Relaxed structures from a DFT study of these cases:
- an As dangling bond (backed by one Al, one Ga and one In) with added OH near the interface of Al2O3 on As-terminated In0.5Ga0.5As(001)
- an As dangling bond (backed by one Al, one Ga and one In) near the interface of Al2O3 on As-terminated In0.5Ga0.5As(001)

They can include metastable forms and reference structures, such as a clean host or a free molecule. Learned potentials proposed many of the starting structures, and made any amorphous part.

A periodic cell (Al58As56Ga24H4In24O82, charge -1, net moment 1 μB), relaxed in HSE06:
248
Lattice="11.849 0 0 0 11.7451 0 -0.5169 -0.4714 31.2563" pbc="T T T"
As 3.645 3.97 0.034
As 7.949 2.009 0.281
As 8.113 7.722 0.275
As 1.735 1.49 0.39
As 10.626 4.802 0.416
As 0.681 6.422 0.487
As 3.501 9.444 0.676
As 9.598 9.653 0.662
In 5.613 3.025 1.601
In 5.805 8.727 1.614
In 11.711 2.807 1.713
Ga 2.701 5.493 1.749
Ga 2.851 11.547 1.731
Ga 8.477 11.716 1.726
Ga 9.003 5.919 1.879
In 11.731 8.542 1.857
As 10.081 1.288 3.129
As 7.376 4.37 3.072
As 4.187 7.086 3.072
As 4.254 1.327 3.152
As 1.404 10.145 3.239
As 7.276 10.152 3.252
As 1.432 4.124 3.356
As 10.165 7.271 3.515
Ga 8.699 2.81 4.553
Ga 2.825 8.595 4.578
Ga 2.865 2.703 4.709
In 5.732 5.695 4.651
In 5.726 11.633 4.74
In 11.626 11.571 4.69
In 11.74 5.651 4.809
Ga 8.68 8.723 4.782
As 1.43 1.268 6.144
As 7.375 1.362 6.124
As 10.032 4.21 6.15
As 4.128 10.093 6.122
As 4.194 4.208 6.166
As 1.482 7.202 6.16
As 7.286 7.199 6.151
As 10.062 10.159 6.223
Ga 8.705 -0.1 7.631
In 11.679 2.758 7.593
Ga 2.816 5.7 7.595
Ga 8.676 5.73 7.596
In 11.69 8.644 7.628
In 5.724 8.672 7.639
Ga 2.775 11.547 7.619
In 5.777 2.771 7.652
As 1.414 4.258 9.049
As 4.155 1.285 9.085
As 10.089 1.322 9.091
As 7.333 4.284 9.109
As 4.146 7.162 9.079
As 10.052 7.186 9.075
As 1.415 10.114 9.116
As 7.334 10.164 9.078
Ga 2.783 2.792 10.517
Ga 8.728 2.808 10.524
In 11.631 5.684 10.528
Ga 2.776 8.603 10.546
Ga 8.695 8.692 10.548
In 5.762 -0.142 10.593
In 11.669 -0.146 10.57
In 5.707 5.724 10.591
As 1.387 1.384 11.996
As 7.363 1.396 12.013
As 10.084 4.201 12.04
As 1.358 7.148 11.989
As 7.307 7.221 12.01
As 4.189 10.047 11.979
As 10.074 10.15 12.04
As 4.127 4.223 12.055
Ga 2.8 -0.162 13.294
Ga 8.661 5.695 13.4
Ga 8.754 -0.027 13.48
Ga 2.667 5.658 13.475
In -0.197 8.628 13.49
In -0.175 2.787 13.606
In 5.798 2.83 13.558
In 5.754 8.651 13.588
As 4.145 1.238 14.783
As 1.407 10.237 14.774
As 3.998 7.136 14.896
As 9.966 7.129 14.868
As 7.399 10.277 14.896
As 7.314 4.419 15.049
As 10.103 1.347 15.142
As 1.372 4.248 15.136
Ga 2.841 8.878 16.245
Ga 8.767 8.771 16.302
In 5.621 -0.189 16.387
Ga 2.784 2.523 16.398
Ga 8.678 2.936 16.496
In 5.494 5.745 16.53
In 11.515 5.785 16.49
In -0.106 -0.241 16.562
As 0.734 7.99 17.468
As 6.562 7.977 17.503
As 2.104 0.534 17.714
As 4.573 3.567 17.686
H 8.407 0.348 17.789
As 7.292 1.38 17.812
As 4.654 9.597 17.838
As 10.631 9.474 17.885
As 9.987 4.515 18.262
H 1.062 7.71 18.92
Al 3.031 3.946 19.406
O 1.421 4.659 19.746
O 9.62 -0.23 19.756
O 6.88 5.908 19.832
O -0.015 1.969 19.925
Al -0.151 3.751 19.876
Al 6.907 7.856 19.906
Al 1.563 1.053 20.004
Al 8.631 5.724 19.996
O 6.941 9.632 20.19
Al 7.428 1.759 20.263
O 4.532 0.327 20.397
O 2.774 2.433 20.406
O 8.768 7.502 20.392
Al 10.406 1.069 20.516
O 9.114 2.34 20.548
O 3.824 5.166 20.537
Al 8.344 10.682 20.518
Al 5.657 10.829 20.71
O 6.018 2.758 20.764
Al 4.417 1.93 20.862
Al 5.469 5.754 20.873
O 7.148 0.166 20.997
Al 2.14 5.842 21.015
O 5.443 7.523 21.078
O 1.118 -0.093 21.24
O 2.635 7.528 21.368
O 0.377 6.395 21.541
O 11.159 3.849 21.608
O 8.744 4.972 21.626
Al 9.832 8.262 21.656
O -0.317 8.916 21.772
O 9.129 9.889 21.885
Al 9.32 3.327 22.042
Al 4.133 8.32 22.017
O 4.755 10.024 22.065
O 10.535 0.772 22.294
Al 1.068 7.884 22.297
Al 0.629 10.428 22.33
O 6.223 5.125 22.397
O 4.301 2.732 22.538
Al 6.12 3.333 22.495
O 1.993 4.86 22.528
Al 0.178 5.021 22.617
O 7.76 2.571 22.653
Al 7.897 5.905 22.94
O 9.267 7.186 22.981
O 1.939 9.427 22.957
Al 2.747 3.418 23.086
Al 9.714 10.856 23.244
Al 11.447 1.899 23.338
O 1.251 2.572 23.403
Al 4.763 10.984 23.626
O 10.084 3 23.697
O 4.076 7.711 23.715
O 5.851 0.773 23.752
O 11.396 10.682 23.814
O 8.447 0.05 24.014
Al 7.433 1.505 24.036
O 1.129 7.388 24.004
O 3.522 0.514 24.172
O 7.065 7.103 24.176
O 6.096 3.131 24.337
O 11.361 5.21 24.278
O 8.271 4.863 24.412
O 6.101 10.039 24.418
Al 4.606 1.945 24.545
Al 2.545 8.571 24.507
O 9.021 9.474 24.515
Al 8.761 7.752 24.601
O 3.267 3.361 24.807
Al 5.386 7.197 24.801
Al 9.925 4.29 24.918
O 3.722 9.949 24.861
O 0.015 1.32 24.953
Al 7.688 10.482 24.978
Al 6.646 4.6 25.147
O 5.12 5.488 25.242
Al 0.648 6.228 25.233
Al 1.496 2.368 25.308
Al -0.141 -0.332 25.396
Al 3.008 -0.33 25.714
O 7.868 1.64 25.844
O 2.231 5.786 25.775
O 9.502 7.016 25.948
Al 5.315 9.795 26.04
O 1.326 10.725 26.029
Al 3.614 4.817 26.074
O 2.157 8.367 26.244
O 2.466 1.262 26.312
O 4.936 1.946 26.341
O 0.831 3.55 26.34
O 5.349 8.06 26.344
O 10.337 0.059 26.503
O 9.819 3.451 26.468
Al 9.501 1.665 26.634
O 7.124 10.236 26.614
Al 6.545 2.293 26.836
O 6.787 4.054 26.789
O 0.179 6.763 26.851
O 4.415 11.074 26.886
Al 2.062 6.868 27.349
Al 10.468 7.593 27.272
O 11.122 9.264 27.271
Al 1.117 9.452 27.335
Al 3.464 1.997 27.596
O 3.36 3.795 27.584
O 3.855 6.211 27.559
Al 1.183 3.646 28.02
Al 10.61 10.828 28.007
Al 5.084 7.424 28.135
Al 9.735 3.684 28.337
O 8.498 8.431 28.346
Al 7.693 9.961 28.264
O 9.363 1.916 28.397
Al 6.77 4.798 28.389
O 6.635 6.539 28.39
O 6.867 1.98 28.501
O 1.81 2.035 28.608
O 1.811 8.343 28.611
O 0.392 11.076 28.558
O -0.457 4.083 28.743
O 1.652 5.412 28.656
O 4.671 9.077 28.736
Al 4.735 11.142 28.652
O 9.03 11.089 28.733
O 8.479 4.865 28.792
O 10.325 6.728 28.843
O 4.432 1.255 28.93
O 6.531 11.087 29.037
Al 3.686 4.992 29.071
Al 8.423 6.818 29.079
Al 7.966 0.759 29.246
O 2.952 10.943 29.161
Al 1.581 0.402 29.333
O 5.431 4.066 29.258
Al -0.076 5.745 29.319
Al 3.07 9.174 29.571
Al 5.589 2.323 29.753
O 4.246 6.583 29.803
H 9.466 9.408 30.48
H 4.59 6.635 30.695

A periodic cell (Al58As56Ga24H4In24O82, charge -1, net moment 1 μB), relaxed in HSE06:
248
Lattice="11.849 0 0 0 11.7451 0 -0.5169 -0.4714 31.2563" pbc="T T T"
As 0.871 0.614 0.285
As 7.971 2.034 0.281
As 8.161 7.702 0.291
As 10.668 4.802 0.424
As 0.688 6.453 0.478
As 4.02 9.932 0.65
As 9.612 9.672 0.659
In 5.593 3.118 1.523
In 0.007 2.734 1.555
Ga 8.541 0.02 1.735
Ga 2.719 5.507 1.683
In 5.992 8.637 1.747
Ga 2.645 11.665 1.766
Ga 9.045 5.898 1.897
In 11.71 8.557 1.852
As 4.149 7.144 3.039
As 4.197 1.403 3.07
As 10.123 1.376 3.104
As 7.383 4.373 3.051
As 1.449 4.124 3.285
As 1.441 10.077 3.259
As 7.351 10.212 3.297
As 10.173 7.285 3.528
Ga 8.703 2.815 4.549
In 5.755 5.738 4.601
Ga 2.844 8.605 4.641
In 11.638 11.604 4.627
In 5.671 -0.071 4.662
Ga 2.869 2.753 4.688
In 11.753 5.629 4.76
Ga 8.719 8.756 4.815
As 1.444 1.286 6.109
As 7.344 1.37 6.085
As 10.037 4.224 6.134
As 4.21 4.259 6.132
As 7.295 7.225 6.139
As 4.148 10.128 6.123
As 1.481 7.177 6.152
As 10.113 10.196 6.217
Ga 8.703 -0.079 7.596
In 5.782 2.803 7.622
In 11.687 2.765 7.569
Ga 2.826 5.711 7.596
Ga 8.686 5.745 7.58
In 5.739 8.695 7.635
In 11.711 8.654 7.618
Ga 2.777 11.579 7.607
As 1.42 4.262 9.035
As 4.163 1.317 9.065
As 10.085 1.339 9.067
As 7.339 4.302 9.092
As 4.154 7.184 9.068
As 10.06 7.204 9.058
As 1.428 10.132 9.103
As 7.35 10.185 9.064
In 11.666 -0.132 10.549
Ga 2.787 2.806 10.511
Ga 8.732 2.824 10.51
In 11.637 5.696 10.512
Ga 2.786 8.623 10.539
Ga 8.706 8.709 10.538
In 5.769 -0.118 10.572
In 5.714 5.741 10.579
As 1.386 1.395 11.981
As 7.368 1.412 12.002
As 4.133 4.239 12.043
As 10.089 4.216 12.026
As 1.364 7.162 11.974
As 7.314 7.236 11.999
As 4.2 10.069 11.964
As 10.08 10.165 12.03
Ga 2.803 -0.148 13.283
Ga 8.665 5.708 13.392
Ga 8.756 -0.014 13.471
In 5.801 2.843 13.55
Ga 2.67 5.672 13.465
In -0.192 8.638 13.479
In -0.174 2.8 13.595
In 5.76 8.667 13.576
As 4.147 1.252 14.775
As 1.412 10.247 14.762
As 9.97 7.141 14.861
As 4.003 7.152 14.883
As 7.402 10.29 14.89
As 7.316 4.431 15.042
As 10.104 1.36 15.134
As 1.373 4.261 15.125
Ga 2.844 8.889 16.236
Ga 8.769 8.782 16.297
In 5.621 -0.178 16.382
Ga 2.785 2.535 16.391
In -0.104 -0.231 16.549
Ga 8.678 2.946 16.495
In 5.493 5.758 16.522
In 11.516 5.794 16.487
As 0.738 8 17.46
As 6.564 7.986 17.503
As 2.103 0.543 17.704
As 4.569 3.584 17.68
H 8.403 0.359 17.789
As 7.288 1.391 17.812
As 4.654 9.608 17.832
As 10.634 9.485 17.877
As 9.987 4.522 18.261
H 1.066 7.721 18.912
Al 3.028 3.947 19.408
O 9.614 -0.23 19.758
O 1.418 4.659 19.755
O 6.872 5.911 19.836
O -0.021 1.968 19.921
Al -0.155 3.751 19.879
Al 6.9 7.855 19.912
Al 1.556 1.05 19.998
Al 8.625 5.724 19.998
O 6.933 9.632 20.198
Al 7.42 1.76 20.269
O 4.524 0.32 20.411
O 2.77 2.428 20.395
O 8.765 7.502 20.394
Al 10.4 1.071 20.518
O 9.106 2.342 20.547
O 3.819 5.164 20.543
Al 8.339 10.681 20.52
Al 5.653 10.828 20.728
O 6.003 2.752 20.77
Al 4.403 1.924 20.875
Al 5.462 5.754 20.88
O 7.144 0.165 21.001
Al 2.138 5.838 21.029
O 5.436 7.522 21.088
O 1.112 -0.099 21.233
O 2.632 7.523 21.382
O 11.154 3.845 21.611
O 8.737 4.969 21.626
O 0.376 6.389 21.561
Al 9.829 8.257 21.661
O -0.318 8.907 21.778
O 9.126 9.884 21.885
Al 9.314 3.323 22.045
Al 4.127 8.318 22.035
O 4.753 10.02 22.082
O 10.529 0.783 22.295
Al 1.068 7.88 22.316
Al 0.627 10.423 22.328
O 6.215 5.12 22.402
O 4.286 2.73 22.547
Al 6.108 3.327 22.501
O 1.994 4.855 22.542
Al 0.177 5.008 22.625
O 7.751 2.567 22.654
Al 7.889 5.9 22.942
O 9.256 7.182 22.984
O 1.936 9.426 22.968
Al 2.742 3.417 23.117
Al 9.705 10.85 23.245
Al 11.44 1.899 23.349
O 1.243 2.575 23.427
Al 4.761 10.98 23.643
O 10.077 3.002 23.701
O 4.067 7.708 23.732
O 5.844 0.771 23.76
O 11.386 10.684 23.802
O 8.439 0.044 24.014
Al 7.429 1.499 24.037
O 1.13 7.393 24.027
O 3.518 0.513 24.193
O 7.054 7.093 24.182
O 6.088 3.126 24.342
O 11.367 5.201 24.288
O 8.266 4.858 24.411
O 6.1 10.04 24.435
Al 2.535 8.58 24.536
O 9.013 9.467 24.521
Al 4.601 1.941 24.567
Al 8.748 7.746 24.605
O 3.263 3.349 24.835
Al 5.374 7.186 24.812
Al 9.919 4.292 24.922
O 3.728 9.945 24.877
O 0.002 1.319 24.966
Al 7.687 10.481 24.993
Al 6.641 4.596 25.148
Al 0.658 6.215 25.241
Al 1.488 2.357 25.339
O 5.112 5.477 25.265
Al -0.144 -0.343 25.388
Al 3.001 -0.336 25.726
O 7.87 1.633 25.843
O 2.236 5.775 25.794
O 9.486 7 25.951
O 1.331 10.687 25.966
Al 3.611 4.801 26.117
Al 5.311 9.792 26.058
O 2.451 1.244 26.349
O 2.169 8.36 26.284
O 4.93 1.942 26.363
O 0.837 3.528 26.388
O 5.35 8.053 26.353
O 10.329 0.041 26.494
O 9.824 3.445 26.467
Al 9.508 1.656 26.628
O 7.12 10.239 26.629
Al 6.546 2.283 26.837
O 6.801 4.042 26.783
O 0.178 6.751 26.85
O 4.401 11.064 26.913
Al 10.474 7.575 27.259
O 11.111 9.242 27.258
Al 1.109 9.47 27.349
Al 2.055 6.85 27.373
Al 3.446 1.975 27.64
O 3.33 3.776 27.63
O 3.861 6.188 27.59
Al 10.62 10.809 27.996
Al 1.21 3.631 28.068
Al 5.097 7.413 28.133
Al 9.751 3.674 28.334
Al 7.694 9.966 28.28
O 9.38 1.907 28.393
Al 6.792 4.788 28.377
O 6.647 6.527 28.385
O 8.48 8.432 28.367
O 0.454 11.031 28.436
O 6.885 1.968 28.498
O 1.801 8.34 28.65
O 1.807 1.997 28.687
O 1.634 5.433 28.666
O 4.68 9.069 28.731
Al 4.742 11.146 28.676
O 9.044 11.085 28.734
O -0.45 4.071 28.765
O 8.495 4.856 28.788
O 10.319 6.725 28.835
O 4.448 1.248 28.952
Al 3.72 4.997 29.137
Al 8.426 6.811 29.065
O 6.536 11.083 29.061
O 5.46 4.063 29.247
O 2.964 10.932 29.23
Al 7.998 0.765 29.253
Al -0.086 5.741 29.319
Al 1.537 0.361 29.405
Al 3.087 9.147 29.551
Al 5.614 2.324 29.749
O 4.273 6.636 29.821
H 9.487 9.395 30.477
H 4.685 6.66 30.686
As 3.123 3.575 31.227

A periodic cell (Al58As56Ga24H4In24O82, charge -2), relaxed in HSE06:
248
Lattice="11.849 0 0 0 11.7451 0 -0.5169 -0.4714 31.2563" pbc="T T T"
As 0.861 0.618 0.271
As 7.979 2.03 0.288
As 8.124 7.731 0.278
As 10.669 4.802 0.431
As 0.695 6.449 0.507
As 3.496 9.397 0.679
As 9.614 9.669 0.669
In 5.575 3.09 1.542
In 0.006 2.719 1.554
In 5.808 8.749 1.629
Ga 2.676 11.503 1.636
Ga 8.534 0.006 1.745
Ga 2.752 5.548 1.723
Ga 9.017 5.907 1.872
In 11.735 8.569 1.86
As 4.152 1.333 3.012
As 10.117 1.36 3.118
As 7.374 4.357 3.06
As 4.201 7.112 3.11
As 7.287 10.181 3.243
As 1.449 4.115 3.276
As 1.412 10.1 3.298
As 10.157 7.278 3.508
Ga 8.69 2.798 4.542
In 5.739 5.682 4.641
Ga 2.823 8.575 4.62
In 5.648 11.661 4.632
Ga 2.85 2.701 4.651
In 11.734 5.614 4.739
In 11.605 11.582 4.657
Ga 8.669 8.727 4.772
As 1.425 1.27 6.119
As 7.322 1.346 6.08
As 4.181 4.192 6.144
As 10.025 4.212 6.134
As 7.283 7.197 6.148
As 4.13 10.112 6.114
As 1.458 7.155 6.152
As 10.054 10.164 6.21
Ga 8.672 -0.101 7.592
In 5.764 2.765 7.629
In 11.673 2.756 7.565
Ga 2.805 5.678 7.58
Ga 8.678 5.732 7.58
In 11.68 8.633 7.597
In 5.72 8.68 7.618
Ga 2.765 11.557 7.598
As 1.405 4.244 9.046
As 4.145 1.288 9.081
As 10.067 1.321 9.059
As 7.324 4.28 9.089
As 4.135 7.162 9.057
As 10.047 7.188 9.07
As 1.405 10.11 9.092
As 7.326 10.163 9.072
In 11.652 -0.147 10.536
Ga 2.774 2.787 10.511
Ga 8.719 2.807 10.503
In 11.625 5.682 10.514
Ga 2.767 8.603 10.524
Ga 8.689 8.693 10.536
In 5.753 -0.141 10.579
In 5.699 5.726 10.566
As 1.371 1.377 11.983
As 7.356 1.397 12.003
As 4.122 4.227 12.044
As 10.075 4.2 12.028
As 1.353 7.148 11.979
As 7.297 7.219 12
As 4.178 10.047 11.966
As 10.067 10.155 12.03
Ga 2.79 -0.163 13.283
Ga 8.653 5.694 13.389
Ga 8.747 -0.025 13.469
In 5.793 2.834 13.546
Ga 2.662 5.66 13.465
In -0.203 8.629 13.474
In -0.185 2.787 13.593
In 5.745 8.653 13.573
As 4.139 1.241 14.774
As 1.399 10.236 14.766
As 3.992 7.139 14.889
As 9.958 7.13 14.858
As 7.39 10.28 14.888
As 7.31 4.419 15.046
As 10.095 1.35 15.138
As 1.363 4.249 15.126
Ga 2.837 8.882 16.237
Ga 8.758 8.772 16.292
In 5.618 -0.183 16.384
Ga 2.779 2.526 16.39
Ga 8.672 2.936 16.499
In 5.49 5.751 16.522
In 11.507 5.787 16.482
In -0.112 -0.238 16.552
As 0.726 7.994 17.463
As 6.557 7.983 17.505
As 2.097 0.536 17.706
As 4.568 3.576 17.677
H 8.402 0.352 17.799
As 7.286 1.385 17.825
As 4.646 9.602 17.832
As 10.622 9.478 17.874
As 9.988 4.523 18.268
H 1.047 7.71 18.915
Al 3.036 3.954 19.407
O 9.631 -0.214 19.765
O 1.428 4.668 19.753
O 6.882 5.919 19.836
O -0.01 1.985 19.923
Al -0.147 3.767 19.886
Al 6.91 7.867 19.911
Al 1.561 1.06 19.996
Al 8.633 5.732 20.005
O 6.947 9.646 20.193
Al 7.433 1.772 20.284
O 4.544 0.333 20.412
O 2.78 2.431 20.385
O 8.773 7.512 20.394
Al 10.413 1.088 20.528
O 3.831 5.176 20.532
Al 8.356 10.694 20.521
O 9.118 2.358 20.554
Al 5.672 10.843 20.738
O 6.014 2.763 20.773
Al 4.412 1.937 20.878
Al 5.472 5.765 20.88
O 7.162 0.175 21.013
Al 2.15 5.849 21.025
O 5.448 7.535 21.085
O 1.115 -0.09 21.229
O 2.645 7.536 21.371
O 11.166 3.862 21.618
O 8.745 4.98 21.633
O 0.39 6.397 21.554
Al 9.837 8.265 21.662
O -0.31 8.916 21.772
O 9.137 9.895 21.886
Al 4.139 8.331 22.033
Al 9.326 3.337 22.057
O 4.768 10.033 22.084
O 10.544 0.808 22.302
Al 1.08 7.891 22.305
Al 0.633 10.434 22.328
O 6.223 5.132 22.4
O 4.292 2.752 22.541
Al 6.115 3.339 22.506
O 2.015 4.875 22.54
Al 0.196 5.021 22.635
O 7.761 2.578 22.656
Al 7.895 5.912 22.949
O 9.264 7.194 22.985
O 1.949 9.438 22.954
Al 2.757 3.44 23.132
Al 9.709 10.851 23.258
Al 11.453 1.922 23.359
O 1.249 2.611 23.43
Al 4.772 10.995 23.649
O 10.087 3.021 23.713
O 4.08 7.718 23.726
O 5.853 0.788 23.757
O 11.393 10.691 23.801
O 8.447 0.056 24.016
Al 7.437 1.514 24.046
O 1.141 7.403 24.01
O 3.529 0.529 24.194
O 7.062 7.111 24.179
O 6.097 3.138 24.342
O 11.377 5.22 24.292
O 8.271 4.87 24.416
O 6.113 10.058 24.439
Al 2.547 8.593 24.526
O 9.022 9.479 24.518
Al 4.611 1.953 24.583
Al 8.758 7.756 24.609
O 3.277 3.359 24.843
Al 5.383 7.197 24.817
Al 9.93 4.315 24.938
O 3.74 9.958 24.869
O 0.034 1.321 24.959
Al 7.698 10.494 25
Al 6.649 4.602 25.16
Al 0.663 6.248 25.245
O 5.123 5.488 25.263
Al -0.131 -0.334 25.391
Al 1.507 2.368 25.351
Al 3.016 -0.326 25.731
O 7.879 1.646 25.847
O 2.233 5.779 25.793
O 9.501 7.005 25.945
O 1.348 10.695 25.95
Al 3.62 4.831 26.14
Al 5.325 9.799 26.064
O 2.175 8.363 26.257
O 2.471 1.254 26.355
O 4.947 1.951 26.368
O 0.842 3.527 26.4
O 5.355 8.063 26.355
O 10.34 0.062 26.489
O 9.831 3.461 26.479
Al 9.515 1.673 26.642
O 7.138 10.236 26.631
O 6.811 4.05 26.792
O 0.176 6.781 26.845
Al 6.559 2.29 26.855
O 4.419 11.074 26.91
O 11.117 9.264 27.243
Al 10.463 7.598 27.277
Al 1.122 9.477 27.334
Al 2.054 6.87 27.381
O 3.344 3.784 27.637
O 3.869 6.193 27.578
Al 3.456 1.981 27.659
Al 10.64 10.827 27.995
Al 1.219 3.643 28.08
Al 5.096 7.424 28.155
O 8.532 8.43 28.337
Al 7.721 9.961 28.279
O 9.398 1.915 28.404
Al 9.763 3.682 28.36
Al 6.805 4.809 28.383
O 6.666 6.548 28.372
O 0.476 11.048 28.413
O 6.906 1.964 28.507
O 1.819 8.361 28.613
O 1.823 2.009 28.693
O 1.636 5.448 28.666
O 4.68 9.088 28.739
Al 4.753 11.139 28.683
O 9.061 11.089 28.728
O -0.436 4.077 28.78
O 8.506 4.866 28.797
O 10.338 6.729 28.848
O 4.474 1.254 28.954
Al 3.744 4.99 29.147
Al 8.444 6.824 29.094
O 6.557 11.074 29.059
O 5.48 4.061 29.245
O 2.979 10.961 29.226
Al 8.008 0.756 29.269
Al -0.074 5.745 29.35
Al 1.547 0.37 29.412
Al 3.076 9.182 29.584
Al 5.636 2.325 29.764
O 4.324 6.616 29.79
H 9.496 9.419 30.493
H 4.664 6.707 30.681
As 3.126 3.598 31.244
